Relaxed crystal structures

Gd12Nb3AsO28 (C2/m), relaxed in r2SCAN:
{"group": "C2/m", "cell": {"a": 18.346, "b": 7.452, "c": 10.568, "beta": 124.99}, "sites": [["Gd", "2a", 0, 0, 0], ["Gd", "2d", 0, 0.5, 0.5], ["Gd", "4i", 0.2501, 0, 0.2498], ["Gd", "8j", 0.1242, 0.2647, 0.89], ["Gd", "8j", 0.1245, 0.2307, 0.3946], ["Nb", "2b", 0, 0.5, 0], ["Nb", "4i", 0.2477, 0, 0.7488], ["As", "2c", 0, 0, 0.5], ["O", "4i", 0.1201, 0, 0.5645], ["O", "4i", 0.1251, 0, 0.9966], ["O", "4i", 0.1263, 0, 0.2624], ["O", "4i", 0.3745, 0, 0.9384], ["O", "4i", 0.3759, 0, 0.5056], ["O", "4i", 0.3786, 0, 0.2419], ["O", "8j", 0.0162, 0.1794, 0.6336], ["O", "8j", 0.0156, 0.3042, 0.1405], ["O", "8j", 0.2355, 0.1997, 0.8588], ["O", "8j", 0.2358, 0.3078, 0.3605]]}

Gd12TaNb3O28 (C2/m), relaxed in r2SCAN:
{"group": "C2/m", "cell": {"a": 18.475, "b": 7.481, "c": 10.619, "beta": 125.07}, "sites": [["Gd", "2a", 0, 0, 0], ["Gd", "2d", 0, 0.5, 0.5], ["Gd", "4i", 0.2499, 0, 0.2501], ["Gd", "8j", 0.1249, 0.2327, 0.3925], ["Gd", "8j", 0.125, 0.2673, 0.8927], ["Ta", "2b", 0, 0.5, 0], ["Nb", "2c", 0, 0, 0.5], ["Nb", "4i", 0.2498, 0, 0.7495], ["O", "4i", 0.125, 0, 0.2615], ["O", "4i", 0.125, 0, 0.5608], ["O", "4i", 0.125, 0, 0.996], ["O", "4i", 0.3749, 0, 0.2383], ["O", "4i", 0.375, 0, 0.504], ["O", "4i", 0.3753, 0, 0.9381], ["O", "8j", 0.0159, 0.1951, 0.6393], ["O", "8j", 0.0157, 0.3049, 0.1395], ["O", "8j", 0.2344, 0.1947, 0.858], ["O", "8j", 0.2343, 0.3047, 0.3577]]}

Gd12BiNb3O28 (C2/m), relaxed in r2SCAN:
{"group": "C2/m", "cell": {"a": 18.501, "b": 7.513, "c": 10.654, "beta": 124.8}, "sites": [["Gd", "2a", 0, 0, 0], ["Gd", "2d", 0, 0.5, 0.5], ["Gd", "4i", 0.2498, 0, 0.2507], ["Gd", "8j", 0.126, 0.2315, 0.8567], ["Gd", "8j", 0.1261, 0.2654, 0.3613], ["Bi", "2b", 0, 0.5, 0], ["Nb", "2c", 0, 0, 0.5], ["Nb", "4i", 0.2498, 0, 0.7499], ["O", "4i", 0.125, 0, 0.6874], ["O", "4i", 0.1257, 0, 0.2549], ["O", "4i", 0.1274, 0, 0.9895], ["O", "4i", 0.3718, 0, 0.7973], ["O", "4i", 0.3749, 0, 0.2455], ["O", "4i", 0.3755, 0, 0.5108], ["O", "8j", 0.0144, 0.2925, 0.8873], ["O", "8j", 0.0152, 0.1943, 0.3921], ["O", "8j", 0.2329, 0.3093, 0.1085], ["O", "8j", 0.2341, 0.1978, 0.6127]]}

Gd12Nb3SbO28 (C2/m), relaxed in r2SCAN:
{"group": "C2/m", "cell": {"a": 18.473, "b": 7.484, "c": 10.621, "beta": 125.02}, "sites": [["Gd", "2a", 0, 0, 0], ["Gd", "2d", 0, 0.5, 0.5], ["Gd", "4i", 0.2503, 0, 0.2503], ["Gd", "8j", 0.1254, 0.233, 0.8584], ["Gd", "8j", 0.125, 0.2669, 0.3574], ["Nb", "2b", 0, 0.5, 0], ["Nb", "4i", 0.2497, 0, 0.749], ["Sb", "2c", 0, 0, 0.5], ["O", "4i", 0.1243, 0, 0.6887], ["O", "4i", 0.1251, 0, 0.254], ["O", "4i", 0.1255, 0, 0.9896], ["O", "4i", 0.3751, 0, 0.2458], ["O", "4i", 0.3752, 0, 0.5122], ["O", "4i", 0.3749, 0, 0.8116], ["O", "8j", 0.0155, 0.195, 0.3919], ["O", "8j", 0.0156, 0.3051, 0.8919], ["O", "8j", 0.2341, 0.1949, 0.6103], ["O", "8j", 0.2349, 0.3053, 0.1118]]}

Gd12Nb3VO28 (C2/m), relaxed in r2SCAN:
{"group": "C2/m", "cell": {"a": 18.361, "b": 7.453, "c": 10.567, "beta": 124.94}, "sites": [["Gd", "2a", 0, 0, 0], ["Gd", "2d", 0, 0.5, 0.5], ["Gd", "4i", 0.2499, 0, 0.25], ["Gd", "8j", 0.1243, 0.2304, 0.3945], ["Gd", "8j", 0.1247, 0.2661, 0.8918], ["Nb", "2b", 0, 0.5, 0], ["Nb", "4i", 0.2477, 0, 0.7472], ["V", "2c", 0, 0, 0.5], ["O", "4i", 0.1225, 0, 0.5636], ["O", "4i", 0.1251, 0, 0.9964], ["O", "4i", 0.1255, 0, 0.262], ["O", "4i", 0.3747, 0, 0.9387], ["O", "4i", 0.3759, 0, 0.5053], ["O", "4i", 0.378, 0, 0.2417], ["O", "8j", 0.0156, 0.304, 0.1403], ["O", "8j", 0.0168, 0.1821, 0.6351], ["O", "8j", 0.2351, 0.1987, 0.8581], ["O", "8j", 0.2346, 0.306, 0.3596]]}

Gd12Nb3PO28 (C2/m), relaxed in r2SCAN:
{"group": "C2/m", "cell": {"a": 18.229, "b": 7.436, "c": 10.529, "beta": 125.01}, "sites": [["Gd", "2a", 0, 0, 0], ["Gd", "2d", 0, 0.5, 0.5], ["Gd", "4i", 0.2499, 0, 0.2492], ["Gd", "8j", 0.1233, 0.2629, 0.8874], ["Gd", "8j", 0.1238, 0.2291, 0.396], ["Nb", "2b", 0, 0.5, 0], ["Nb", "4i", 0.2458, 0, 0.7472], ["P", "2c", 0, 0, 0.5], ["O", "4i", 0.116, 0, 0.5689], ["O", "4i", 0.1249, 0, 0.996], ["O", "4i", 0.1268, 0, 0.2633], ["O", "4i", 0.3741, 0, 0.9386], ["O", "4i", 0.3763, 0, 0.5065], ["O", "4i", 0.3807, 0, 0.2442], ["O", "8j", 0.0159, 0.1664, 0.6275], ["O", "8j", 0.0159, 0.3037, 0.1415], ["O", "8j", 0.2363, 0.2031, 0.8593], ["O", "8j", 0.2364, 0.3098, 0.3622]]}
